Relaxed crystal structures

Zr6C5 (C2/m), relaxed in PBEsol:
{"group": "C2/m", "cell": {"a": 5.731, "b": 9.91, "c": 5.734, "beta": 109.56}, "sites": [["Zr", "4i", 0.2395, 0, 0.7612], ["Zr", "8j", 0.2412, 0.1734, 0.246], ["C", "2a", 0, 0, 0], ["C", "4g", 0, 0.3314, 0], ["C", "4h", 0, 0.1666, 0.5]]}
